Relaxed structures: I4/mcm Ta5Si3(101) on Pm-3m YPd3(111)

2 cells of Ta5Si3(101) on 4 of YPd3(111), with [010] along [1-21]; the film is strained by +3.5% and +0.7% in the plane and −1.5% along its normal. The learned potential PET-MAD placed the film on the substrate, for up to three pairs of terminations. DFT then relaxed up to 6 Å on each side of the interface, with the rest of the substrate held and the rest of the film rigid, and the same atoms of each slab alone.

The interface (60 Pd, 36 Si, 60 Ta and 20 Y atoms), relaxed in r2SCAN+rVV10:
176
Lattice="0 10.0012 0 -11.5484 0 0 0 0 38.4" pbc="T T F"
Y -5.773 3.341 7.596
Y 0.001 3.341 7.596
Y -8.661 8.342 7.596
Y -2.886 8.342 7.596
Pd -10.108 0.837 7.705
Pd -7.223 0.841 7.705
Pd -4.334 0.837 7.705
Pd -1.449 0.841 7.705
Pd -8.663 3.338 7.705
Pd -2.888 3.338 7.705
Pd -10.11 5.841 7.705
Pd -7.221 5.838 7.705
Pd -4.336 5.841 7.705
Pd -1.446 5.838 7.705
Pd -5.776 8.339 7.705
Pd -0.001 8.339 7.705
Y -5.779 0.002 10.005
Y -0.005 0.002 10.005
Pd -10.118 2.51 9.986
Pd -7.208 2.512 9.986
Pd -4.343 2.51 9.986
Pd -1.433 2.512 9.986
Y -8.666 5.003 10.005
Pd -5.778 4.99 9.986
Y -2.892 5.003 10.005
Pd -0.003 4.99 9.986
Pd -10.095 7.513 9.986
Pd -7.231 7.51 9.986
Pd -4.321 7.513 9.986
Pd -1.456 7.51 9.986
Pd -8.665 9.991 9.986
Pd -2.891 9.991 9.986
Y -8.661 1.667 12.342
Pd -5.774 1.667 12.342
Y -2.887 1.667 12.342
Pd 0 1.667 12.342
Pd -10.105 4.167 12.342
Pd -7.218 4.167 12.342
Pd -4.331 4.167 12.342
Pd -1.443 4.167 12.342
Pd -8.661 6.668 12.342
Y -5.774 6.668 12.342
Pd -2.887 6.668 12.342
Y 0 6.668 12.342
Pd -10.105 9.168 12.342
Pd -7.218 9.168 12.342
Pd -4.331 9.168 12.342
Pd -1.443 9.168 12.342
Y -5.799 3.339 14.644
Pd -7.227 0.835 14.698
Pd -1.442 0.843 14.665
Pd -10.093 0.853 14.684
Pd -4.288 0.876 14.662
Y -11.544 3.347 14.654
Pd -2.898 3.31 14.658
Pd -4.379 5.861 14.686
Pd -1.445 5.853 14.687
Pd -11.539 8.295 14.693
Y -8.669 8.323 14.66
Pd -5.779 8.299 14.663
Y -2.874 8.357 14.726
Pd -8.674 3.334 14.769
Pd -10.098 5.837 14.772
Pd -7.245 5.808 14.752
Y -3.002 4.943 16.801
Y -5.589 9.956 16.794
Y -11.54 9.945 16.854
Pd -7.191 7.481 17.044
Pd -8.656 0.118 17.095
Pd -7.166 2.434 17.072
Pd -1.572 2.4 17.057
Pd -5.806 4.969 17.137
Pd -0.065 5.012 17.087
Pd -4.334 2.432 17.221
Pd -10.209 2.459 17.165
Y -8.714 4.937 17.183
Pd -4.399 7.4 17.186
Pd -1.322 7.416 17.158
Pd -10.06 7.5 17.244
Pd -2.891 9.915 18.152
Ta -8.546 1.891 19.238
Si -2.97 2.097 19.243
Si -6.698 3.852 19.206
Ta -7.328 9.204 19.181
Ta -1.411 4.167 19.277
Ta -2.785 6.924 19.316
Si -8.742 7.059 19.282
Ta -6.092 6.498 19.386
Si -0.986 8.858 19.351
Ta -0.315 1.528 19.497
Si -10.467 3.785 19.492
Ta -11.353 6.43 19.54
Ta -5.627 1.417 19.617
Si -4.799 8.805 19.591
Ta -4.249 4.293 20.176
Ta -10.066 9.274 20.182
Ta -8.623 4.937 20.892
Ta -2.869 9.919 21.001
Si -7.954 0.41 21.404
Si -2.185 5.388 21.448
Ta -9.932 2.092 21.529
Ta -4.168 7.081 21.539
Si -4.228 2.093 21.643
Ta -1.699 2.74 21.614
Si -9.991 7.081 21.633
Ta -7.455 7.762 21.581
Ta -6.828 2.814 21.754
Ta -1.059 7.8 21.78
Si -0.469 0.397 22.019
Si -6.247 5.412 21.97
Ta -11.256 4.863 22.288
Ta -5.499 9.861 22.313
Ta -4.142 4.255 23.145
Ta -9.903 9.254 23.139
Si -9.086 3.729 23.459
Si -3.329 8.714 23.487
Ta -2.847 1.298 23.779
Si -5.434 2.034 23.844
Ta -11.151 2.092 23.841
Ta -8.593 6.297 23.754
Si -11.189 7.025 23.842
Ta -5.395 7.079 23.837
Ta -8.041 1.311 23.989
Ta -2.267 6.312 23.989
Si -1.747 3.715 24.218
Si -7.521 8.715 24.218
Ta -6.727 4.251 24.62
Ta -0.953 9.252 24.62
Ta -11.107 4.864 25.323
Ta -5.333 9.865 25.323
Si -10.313 0.401 25.73
Si -4.539 5.402 25.73
Ta -4.019 2.804 25.951
Ta -9.793 7.805 25.951
Ta -0.854 2.042 26.085
Si -6.629 2.063 26.087
Ta -6.628 7.043 26.085
Si -0.855 7.064 26.087
Ta -9.233 2.805 26.217
Ta -3.458 7.805 26.217
Si -2.949 0.404 26.486
Si -8.723 5.404 26.486
Ta -2.135 4.837 26.802
Ta -7.909 9.838 26.802
Ta -6.557 4.233 27.59
Ta -0.783 9.234 27.59
Si -11.496 3.677 27.909
Si -5.722 8.678 27.909
Ta -5.204 1.26 28.097
Ta -10.978 6.26 28.097
Si -7.843 2.014 28.28
Si -2.069 7.015 28.28
Ta -10.382 1.283 28.399
Ta -2.062 2.043 28.412
Ta -4.608 6.283 28.399
Ta -7.836 7.043 28.412
Si -4.122 3.663 28.569
Si -9.896 8.664 28.569
Ta -9.134 4.213 29.157
Ta -3.36 9.214 29.157
Ta -1.927 4.812 29.718
Ta -7.702 9.812 29.718
Ta -6.329 2.75 30.213
Ta -0.555 7.751 30.213
Si -1.305 0.361 30.376
Ta -11.545 2.68 30.445
Si -7.079 5.361 30.376
Ta -5.771 7.68 30.445
Ta -3.457 2.223 30.636
Ta -9.231 7.224 30.636
Si -5.286 0.339 30.691
Si -8.932 2.044 30.658
Si -11.06 5.339 30.691
Si -3.158 7.044 30.658
Ta -4.57 4.893 30.839
Ta -10.344 9.893 30.839

The strained slab of I4/mcm Ta5Si3(101) alone (36 Si and 60 Ta atoms), relaxed in r2SCAN+rVV10:
96
Lattice="0 10.0012 0 -11.5484 0 0 0 0 25.6" pbc="T T F"
Ta -1.696 4.27 6.938
Ta -7.47 9.27 6.938
Ta -8.54 1.931 7.137
Si -3.079 2.106 7.065
Si -6.752 3.818 7.064
Ta -2.766 6.931 7.137
Si -8.853 7.107 7.065
Si -0.978 8.819 7.064
Ta -0.497 1.456 7.303
Ta -6.271 6.457 7.303
Ta -5.709 1.422 7.506
Si -10.768 3.78 7.456
Ta -11.483 6.422 7.506
Si -4.994 8.781 7.456
Ta -4.328 4.303 8.047
Ta -10.102 9.304 8.047
Ta -8.695 4.926 8.565
Ta -2.921 9.927 8.565
Si -7.962 0.44 9.213
Si -2.188 5.44 9.213
Ta -10.001 2.065 9.314
Ta -4.227 7.065 9.314
Ta -1.673 2.818 9.357
Ta -7.447 7.818 9.356
Si -4.203 2.097 9.463
Si -9.977 7.098 9.463
Ta -6.848 2.826 9.618
Ta -1.074 7.826 9.618
Si -0.562 0.433 9.849
Si -6.336 5.434 9.849
Ta -11.282 4.896 10.126
Ta -5.508 9.896 10.126
Ta -4.163 4.272 10.961
Ta -9.937 9.272 10.961
Si -9.099 3.724 11.249
Si -3.324 8.725 11.249
Ta -2.837 1.291 11.573
Ta -8.611 6.291 11.573
Si -5.427 2.036 11.665
Ta -11.159 2.096 11.664
Si -11.201 7.036 11.665
Ta -5.385 7.096 11.664
Ta -8.054 1.311 11.805
Ta -2.279 6.312 11.805
Si -1.76 3.715 12.033
Si -7.534 8.716 12.033
Ta -6.74 4.252 12.435
Ta -0.966 9.252 12.435
Ta -11.12 4.864 13.138
Ta -5.346 9.865 13.138
Si -10.326 0.401 13.545
Si -4.552 5.402 13.545
Ta -4.032 2.804 13.766
Ta -9.806 7.805 13.766
Ta -0.867 2.042 13.901
Si -6.642 2.064 13.903
Ta -6.641 7.043 13.901
Si -0.868 7.064 13.903
Ta -9.245 2.805 14.033
Ta -3.471 7.806 14.033
Si -2.962 0.404 14.302
Si -8.736 5.404 14.302
Ta -2.148 4.837 14.617
Ta -7.922 9.838 14.617
Ta -6.57 4.233 15.405
Ta -0.795 9.234 15.405
Si -11.509 3.677 15.724
Si -5.735 8.678 15.724
Ta -5.217 1.26 15.912
Ta -10.991 6.26 15.912
Si -7.856 2.014 16.095
Si -2.082 7.015 16.095
Ta -10.395 1.283 16.215
Ta -2.075 2.043 16.227
Ta -4.621 6.283 16.215
Ta -7.849 7.043 16.227
Si -4.135 3.663 16.384
Si -9.909 8.664 16.384
Ta -9.147 4.213 16.972
Ta -3.373 9.214 16.972
Ta -1.94 4.812 17.534
Ta -7.715 9.812 17.534
Ta -6.342 2.75 18.028
Ta -0.568 7.751 18.028
Si -1.318 0.361 18.191
Si -7.092 5.361 18.191
Ta -0.009 2.68 18.261
Ta -5.783 7.68 18.261
Si -5.299 0.339 18.506
Si -8.945 2.044 18.473
Ta -3.47 2.224 18.451
Si -11.073 5.34 18.506
Si -3.171 7.044 18.473
Ta -9.244 7.224 18.451
Ta -4.583 4.893 18.654
Ta -10.357 9.893 18.654

The interface (60 Pd, 36 Si, 60 Ta and 20 Y atoms), relaxed in r2SCAN+rVV10:
176
Lattice="0 10.0012 0 -11.5484 0 0 0 0 38.4" pbc="T T F"
Y -5.773 3.341 7.271
Y 0.001 3.341 7.271
Y -8.661 8.342 7.271
Y -2.886 8.342 7.271
Pd -10.108 0.837 7.38
Pd -7.223 0.841 7.38
Pd -4.334 0.837 7.38
Pd -1.449 0.841 7.38
Pd -8.663 3.338 7.38
Pd -2.888 3.338 7.38
Pd -10.11 5.841 7.38
Pd -7.221 5.838 7.38
Pd -4.336 5.841 7.38
Pd -1.446 5.838 7.38
Pd -5.776 8.339 7.38
Pd -0.001 8.339 7.38
Y -5.779 0.002 9.68
Y -0.005 0.002 9.68
Pd -10.118 2.51 9.661
Pd -7.208 2.512 9.66
Pd -4.343 2.51 9.661
Pd -1.433 2.512 9.66
Y -8.666 5.003 9.68
Pd -5.778 4.99 9.661
Y -2.892 5.003 9.68
Pd -0.003 4.99 9.661
Pd -10.095 7.513 9.66
Pd -7.231 7.51 9.661
Pd -4.321 7.513 9.66
Pd -1.456 7.51 9.661
Pd -8.665 9.991 9.661
Pd -2.891 9.991 9.661
Y -8.661 1.667 12.017
Pd -5.774 1.667 12.017
Y -2.887 1.667 12.017
Pd 0 1.667 12.017
Pd -10.105 4.167 12.017
Pd -7.218 4.167 12.017
Pd -4.331 4.167 12.017
Pd -1.443 4.167 12.017
Pd -8.661 6.668 12.017
Y -5.774 6.668 12.017
Pd -2.887 6.668 12.017
Y 0 6.668 12.017
Pd -10.105 9.168 12.017
Pd -7.218 9.168 12.017
Pd -4.331 9.168 12.017
Pd -1.443 9.168 12.017
Pd -2.898 3.3 14.306
Pd -4.352 5.862 14.343
Pd -1.395 5.855 14.32
Y -8.678 8.371 14.296
Y -2.878 8.375 14.337
Pd -10.124 0.822 14.417
Pd -7.193 0.839 14.417
Pd -4.336 0.828 14.384
Pd -1.428 0.828 14.401
Y -11.535 3.333 14.391
Pd -8.651 3.322 14.382
Y -5.801 3.378 14.381
Pd -10.107 5.818 14.359
Pd -7.197 5.863 14.377
Pd -5.767 8.348 14.405
Pd -0.016 8.356 14.369
Y -2.807 4.994 16.442
Y -8.653 5.055 16.618
Pd -10.21 7.418 16.64
Pd -9.951 2.422 16.732
Pd -1.577 2.418 16.721
Pd -4.323 2.458 16.653
Pd -4.305 7.441 16.737
Pd -7.242 7.496 16.674
Y -5.704 0.016 16.767
Pd -7.24 2.45 16.801
Pd -1.397 7.388 16.76
Y -0.063 9.927 16.814
Pd -8.608 9.991 16.768
Pd -2.899 0.022 16.919
Pd -11.546 4.919 16.998
Pd -5.678 4.836 17.512
Si -9.65 0.876 18.83
Si -5.93 2.593 18.78
Ta -0.004 2.737 18.775
Si -0.073 7.493 18.808
Ta -5.849 7.552 18.848
Si -3.889 5.862 18.916
Ta -9.053 8.292 18.868
Ta -3.312 3.287 18.967
Ta -2.739 8.265 19.017
Si -2.189 0.888 19.23
Ta -8.605 3.329 19.211
Si -8.088 5.899 19.432
Ta -1.415 5.345 19.707
Ta -7.213 0.358 19.753
Ta -5.838 4.787 20.427
Ta -0.056 9.759 20.363
Si -5.018 9.252 20.74
Si -10.813 4.24 20.85
Ta -4.517 1.844 20.971
Ta -10.271 6.831 21.01
Si -7.101 2.561 21.14
Ta -1.318 2.592 21.055
Ta -7.08 7.619 21.107
Si -1.334 7.557 21.099
Ta -9.742 1.853 21.303
Ta -3.987 6.875 21.309
Si -3.453 4.24 21.539
Si -9.225 9.225 21.509
Ta -8.402 4.773 21.925
Ta -2.628 9.767 21.851
Ta -7.051 0.381 22.63
Ta -1.265 5.382 22.617
Si -0.447 0.927 22.955
Si -6.216 5.936 22.99
Ta -5.724 3.336 23.241
Ta -11.492 8.338 23.219
Ta -2.527 2.546 23.342
Si -8.316 2.589 23.368
Ta -8.307 7.559 23.358
Si -2.535 7.603 23.353
Ta -10.934 3.325 23.497
Ta -5.151 8.335 23.494
Si -4.656 0.927 23.721
Si -10.43 5.927 23.721
Ta -9.636 0.39 24.123
Ta -3.861 5.391 24.123
Ta -8.242 4.778 24.826
Ta -2.467 9.779 24.826
Si -1.674 4.24 25.233
Si -7.448 9.241 25.233
Ta -6.928 1.837 25.455
Ta -1.153 6.838 25.455
Si -9.537 2.578 25.591
Ta -3.762 2.599 25.589
Ta -9.536 7.6 25.589
Si -3.763 7.579 25.591
Ta -0.593 1.837 25.721
Ta -6.367 6.837 25.721
Si -5.849 4.238 25.948
Si -0.075 9.239 25.948
Ta -10.835 4.797 26.293
Ta -5.061 9.797 26.293
Ta -9.461 0.394 27.1
Ta -3.687 5.395 27.1
Si -2.913 0.955 27.424
Si -8.687 5.955 27.424
Ta -8.15 3.366 27.637
Ta -2.376 8.367 27.637
Si -10.754 2.632 27.789
Si -4.979 7.633 27.789
Ta -4.992 2.604 27.892
Ta -1.74 3.338 27.894
Ta -10.766 7.605 27.892
Ta -7.514 8.338 27.894
Si -7.046 0.987 28.07
Si -1.272 5.987 28.07
Ta -0.521 0.441 28.531
Ta -6.295 5.442 28.531
Ta -10.66 4.862 29.203
Ta -4.886 9.863 29.203
Ta -9.362 1.831 29.765
Ta -3.588 6.831 29.765
Si -4.252 4.192 29.896
Si -10.027 9.193 29.896
Ta -2.848 1.9 29.982
Ta -8.622 6.901 29.982
Ta -6.424 2.537 30.131
Ta -0.649 7.537 30.131
Si -0.299 2.702 30.227
Si -6.073 7.703 30.227
Si -8.345 4.271 30.332
Ta -1.775 4.777 30.325
Si -2.571 9.271 30.332
Ta -7.55 9.778 30.325
Ta -0.414 0.371 31.158
Ta -6.188 5.372 31.158

The strained slab of I4/mcm Ta5Si3(101) alone (36 Si and 60 Ta atoms), relaxed in r2SCAN+rVV10:
96
Lattice="0 10.0012 0 -11.5484 0 0 0 0 25.6" pbc="T T F"
Si -9.615 0.938 6.573
Si -3.841 5.938 6.573
Si -5.985 2.548 6.726
Ta -0.036 2.607 6.699
Si -0.211 7.548 6.726
Ta -5.811 7.608 6.699
Ta -3.378 3.357 6.814
Ta -9.152 8.357 6.814
Ta -8.586 3.3 7.063
Ta -2.812 8.301 7.063
Si -2.279 0.963 7.16
Si -8.053 5.964 7.16
Ta -7.219 0.333 7.587
Ta -1.445 5.333 7.587
Ta -5.817 4.81 8.102
Ta -0.043 9.811 8.102
Si -10.779 4.24 8.629
Si -5.005 9.241 8.63
Ta -4.472 1.84 8.851
Ta -1.29 2.623 8.922
Ta -10.246 6.84 8.851
Ta -7.064 7.623 8.922
Si -7.064 2.579 8.978
Si -1.289 7.58 8.978
Ta -9.704 1.859 9.137
Ta -3.93 6.86 9.137
Si -3.456 4.236 9.363
Si -9.23 9.236 9.363
Ta -8.384 4.78 9.713
Ta -2.61 9.781 9.713
Ta -7.045 0.388 10.473
Ta -1.271 5.388 10.473
Si -0.432 0.936 10.807
Si -6.207 5.936 10.807
Ta -5.71 3.354 11.09
Ta -11.484 8.355 11.09
Si -8.307 2.61 11.206
Ta -2.514 2.562 11.195
Ta -8.289 7.562 11.195
Si -2.533 7.611 11.206
Ta -10.924 3.332 11.335
Ta -5.15 8.333 11.335
Si -4.647 0.939 11.567
Si -10.421 5.939 11.567
Ta -9.626 0.402 11.969
Ta -3.852 5.403 11.969
Ta -8.233 4.79 12.672
Ta -2.458 9.791 12.672
Si -1.664 4.252 13.079
Si -7.439 9.253 13.079
Ta -6.918 1.849 13.3
Ta -1.144 6.85 13.3
Si -9.528 2.59 13.436
Ta -3.753 2.611 13.434
Ta -9.527 7.612 13.434
Si -3.754 7.591 13.436
Ta -0.584 1.849 13.566
Ta -6.358 6.849 13.566
Si -5.84 4.25 13.793
Si -0.066 9.251 13.793
Ta -10.826 4.809 14.139
Ta -5.051 9.809 14.139
Ta -9.452 0.406 14.945
Ta -3.677 5.407 14.945
Si -2.904 0.967 15.27
Si -8.678 5.967 15.27
Ta -8.141 3.378 15.482
Ta -2.367 8.379 15.482
Si -10.744 2.644 15.635
Si -4.97 7.645 15.635
Ta -4.983 2.616 15.737
Ta -1.73 3.35 15.739
Ta -10.757 7.617 15.737
Ta -7.505 8.35 15.739
Si -7.037 0.999 15.915
Si -1.263 5.999 15.915
Ta -0.512 0.453 16.376
Ta -6.286 5.454 16.376
Ta -10.651 4.874 17.048
Ta -4.877 9.875 17.048
Ta -9.353 1.843 17.611
Ta -3.579 6.843 17.611
Si -4.243 4.204 17.741
Si -10.018 9.204 17.741
Ta -2.839 1.912 17.827
Ta -8.613 6.913 17.827
Ta -6.415 2.549 17.976
Ta -0.64 7.549 17.976
Si -0.29 2.714 18.072
Si -6.064 7.715 18.072
Si -8.336 4.283 18.178
Ta -1.766 4.789 18.17
Si -2.562 9.283 18.178
Ta -7.54 9.79 18.17
Ta -0.405 0.383 19.004
Ta -6.179 5.384 19.004

The interface (60 Pd, 36 Si, 60 Ta and 20 Y atoms), relaxed in r2SCAN+rVV10:
176
Lattice="0 10.0012 0 -11.5484 0 0 0 0 38.4" pbc="T T F"
Y -5.773 3.341 7.452
Y 0.001 3.341 7.452
Y -8.661 8.342 7.452
Y -2.886 8.342 7.452
Pd -10.108 0.837 7.562
Pd -7.223 0.841 7.561
Pd -4.334 0.837 7.562
Pd -1.449 0.841 7.561
Pd -8.663 3.338 7.561
Pd -2.888 3.338 7.561
Pd -10.11 5.841 7.561
Pd -7.221 5.838 7.562
Pd -4.336 5.841 7.561
Pd -1.446 5.838 7.562
Pd -5.776 8.339 7.561
Pd -0.001 8.339 7.561
Pd -10.118 2.51 9.842
Pd -7.208 2.512 9.842
Pd -4.343 2.51 9.842
Pd -1.433 2.512 9.842
Pd -5.778 4.99 9.843
Pd -0.003 4.99 9.843
Pd -10.095 7.513 9.842
Pd -7.231 7.51 9.842
Pd -4.321 7.513 9.842
Pd -1.456 7.51 9.842
Pd -8.665 9.991 9.843
Pd -2.891 9.991 9.843
Y -5.779 0.002 9.861
Y -0.005 0.002 9.861
Y -8.666 5.003 9.861
Y -2.892 5.003 9.861
Y -8.661 1.667 12.199
Pd -5.774 1.667 12.199
Y -2.887 1.667 12.199
Pd 0 1.667 12.199
Pd -10.105 4.167 12.199
Pd -7.218 4.167 12.199
Pd -4.331 4.167 12.199
Pd -1.443 4.167 12.199
Pd -8.661 6.668 12.199
Y -5.774 6.668 12.199
Pd -2.887 6.668 12.199
Y 0 6.668 12.199
Pd -10.105 9.168 12.199
Pd -7.218 9.168 12.199
Pd -4.331 9.168 12.199
Pd -1.443 9.168 12.199
Pd -7.183 0.782 14.501
Pd -4.36 0.821 14.519
Pd -10.024 0.878 14.498
Pd -1.512 0.89 14.518
Pd -8.684 3.391 14.517
Pd -7.241 5.828 14.508
Pd -1.443 5.767 14.529
Pd 0 8.314 14.514
Y -2.947 8.396 14.503
Y -5.748 3.33 14.566
Pd -2.881 3.351 14.566
Y -0.019 3.37 14.628
Pd -4.253 5.819 14.572
Pd -10.111 5.86 14.623
Y -8.625 8.326 14.59
Pd -5.768 8.249 14.66
Y -11.498 0.153 16.547
Pd -1.608 7.382 16.62
Pd -7.543 2.291 16.71
Pd -5.792 5.305 16.738
Y -5.819 0.029 16.824
Pd -3.889 2.18 16.825
Y -8.56 4.994 16.893
Pd -10.052 7.511 16.947
Pd -10.094 2.476 17.077
Y -2.896 4.859 17.062
Pd -4.303 7.5 17.138
Pd -11.454 5.162 17.181
Pd -8.732 9.97 17.258
Pd -1.268 2.565 17.739
Pd -7.214 7.564 17.664
Pd -2.576 9.823 17.706
Ta -5.896 3.182 18.319
Ta -0.459 8.123 18.638
Ta -10.486 3.758 19.298
Si -9.755 9.226 19.347
Ta -5.842 6.018 19.402
Ta -4.642 8.751 19.357
Ta -3.465 1.646 19.545
Ta -0.121 1.004 19.55
Si -0.372 5.846 19.626
Ta -9.332 6.622 19.624
Si -6.039 0.93 19.667
Si -3.989 4.227 19.738
Ta -8.622 1.648 19.782
Si -7.976 4.283 19.936
Ta -2.89 6.663 19.951
Si -2.262 9.296 20.192
Ta -7.382 8.732 20.43
Ta -1.592 3.732 20.528
Ta -5.952 3.107 21.245
Ta -0.169 8.077 21.33
Si -10.974 2.61 21.634
Si -5.252 7.592 21.622
Ta -4.686 0.246 21.849
Ta -10.476 5.243 21.847
Ta -7.25 5.962 21.8
Si -7.271 0.927 21.901
Ta -1.429 0.999 21.877
Ta -9.854 0.226 22.037
Si -1.511 5.921 21.968
Ta -4.142 5.232 22.137
Si -3.53 2.617 22.235
Si -9.283 7.619 22.237
Ta -8.554 3.158 22.583
Ta -2.819 8.145 22.65
Ta -1.413 3.771 23.432
Ta -7.182 8.785 23.408
Si -6.398 4.333 23.76
Si -0.635 9.329 23.805
Ta -5.869 1.728 24.011
Ta -0.095 6.728 24.011
Si -8.478 0.986 24.145
Ta -2.703 0.964 24.144
Ta -8.477 5.965 24.144
Si -2.704 5.986 24.145
Ta -11.086 1.727 24.275
Ta -5.312 6.728 24.275
Si -10.567 4.324 24.504
Si -4.793 9.325 24.504
Ta -3.999 3.788 24.906
Ta -9.773 8.788 24.906
Ta -8.379 3.175 25.609
Ta -2.605 8.176 25.609
Si -1.811 2.637 26.016
Si -7.585 7.638 26.016
Ta -7.065 0.234 26.237
Ta -1.29 5.235 26.237
Si -9.696 0.967 26.354
Ta -3.929 1.018 26.376
Ta -9.703 6.018 26.376
Si -3.922 5.967 26.354
Ta -0.751 0.226 26.493
Ta -6.525 5.227 26.493
Si -6.014 2.641 26.757
Si -0.24 7.641 26.757
Ta -10.958 3.2 27.108
Ta -5.184 8.2 27.108
Ta -3.829 3.801 27.853
Ta -9.603 8.802 27.853
Si -8.751 4.358 28.184
Si -2.976 9.358 28.184
Ta -8.281 1.752 28.382
Ta -2.507 6.753 28.382
Si -10.922 0.999 28.574
Ta -5.148 0.964 28.643
Ta -10.922 5.964 28.643
Si -5.147 5.999 28.574
Ta -1.947 1.761 28.709
Ta -7.721 6.761 28.709
Si -1.438 4.354 28.931
Si -7.213 9.354 28.931
Ta -6.396 3.745 29.465
Ta -0.621 8.746 29.465
Ta -10.781 3.264 29.992
Ta -5.007 8.264 29.992
Ta -9.36 0.23 30.465
Si -4.162 2.604 30.482
Ta -3.586 5.231 30.465
Si -9.936 7.604 30.482
Ta -3.019 0.22 30.733
Ta -8.793 5.22 30.733
Si -0.434 0.999 30.828
Si -6.208 6 30.828
Ta -6.394 0.945 30.867
Ta -0.62 5.945 30.867
Si -8.377 2.617 30.987
Si -2.603 7.618 30.987

The strained slab of I4/mcm Ta5Si3(101) alone (36 Si and 60 Ta atoms), relaxed in r2SCAN+rVV10:
96
Lattice="0 10.0012 0 -11.5484 0 0 0 0 25.6" pbc="T T F"
Ta -6.048 3.203 6.58
Ta -0.274 8.204 6.58
Si -3.898 4.244 7.428
Si -9.672 9.245 7.428
Si -6.121 0.881 7.532
Ta -10.451 3.765 7.465
Si -0.346 5.881 7.532
Ta -4.677 8.765 7.465
Ta -0.008 1.015 7.604
Ta -5.783 6.016 7.604
Ta -3.564 1.628 7.763
Si -7.961 4.327 7.837
Ta -9.338 6.629 7.763
Si -2.187 9.328 7.837
Ta -8.664 1.653 7.962
Ta -2.889 6.653 7.962
Ta -1.578 3.73 8.555
Ta -7.353 8.73 8.555
Ta -5.961 3.104 9.214
Ta -0.187 8.105 9.214
Si -11.008 2.589 9.693
Si -5.234 7.59 9.693
Ta -1.495 0.974 9.818
Ta -7.27 5.974 9.818
Ta -4.758 0.249 9.863
Ta -10.532 5.25 9.863
Si -7.287 0.934 9.967
Si -1.513 5.935 9.967
Ta -9.886 0.217 10.104
Ta -4.111 5.218 10.104
Si -3.562 2.622 10.303
Si -9.337 7.623 10.303
Ta -8.572 3.161 10.612
Ta -2.798 8.161 10.612
Ta -1.421 3.776 11.46
Ta -7.195 8.777 11.46
Si -6.406 4.334 11.784
Si -0.632 9.335 11.784
Ta -5.876 1.736 12.032
Ta -0.101 6.737 12.032
Si -8.485 0.994 12.166
Ta -2.71 0.973 12.165
Ta -8.484 5.973 12.165
Si -2.71 5.995 12.166
Ta -11.093 1.736 12.296
Ta -5.319 6.736 12.296
Si -10.574 4.333 12.524
Si -4.8 9.333 12.524
Ta -4.005 3.796 12.926
Ta -9.78 8.797 12.926
Ta -8.386 3.183 13.629
Ta -2.612 8.184 13.629
Si -1.817 2.646 14.037
Si -7.592 7.646 14.037
Ta -7.071 0.243 14.258
Ta -1.297 5.243 14.258
Si -9.703 0.975 14.375
Ta -3.936 1.026 14.397
Ta -9.71 6.027 14.397
Si -3.929 5.976 14.375
Ta -0.758 0.235 14.514
Ta -6.532 5.235 14.514
Si -6.021 2.649 14.778
Si -0.247 7.65 14.778
Ta -10.965 3.208 15.129
Ta -5.191 8.209 15.129
Ta -3.835 3.81 15.874
Ta -9.61 8.81 15.874
Si -8.757 4.366 16.205
Si -2.983 9.367 16.205
Ta -8.288 1.76 16.402
Ta -2.514 6.761 16.402
Si -10.928 1.007 16.594
Si -5.154 6.007 16.594
Ta -5.154 0.972 16.663
Ta -1.954 1.769 16.729
Ta -10.928 5.973 16.663
Ta -7.728 6.77 16.729
Si -1.445 4.362 16.952
Si -7.219 9.363 16.952
Ta -6.402 3.754 17.486
Ta -0.628 8.755 17.486
Ta -10.788 3.272 18.012
Ta -5.014 8.273 18.012
Ta -9.367 0.238 18.486
Si -4.169 2.612 18.502
Ta -3.593 5.239 18.486
Si -9.943 7.613 18.502
Ta -3.026 0.228 18.753
Si -0.441 1.008 18.849
Ta -8.8 5.229 18.753
Si -6.215 6.008 18.849
Ta -6.401 0.953 18.887
Ta -0.627 5.954 18.887
Si -8.384 2.626 19.008
Si -2.61 7.626 19.008
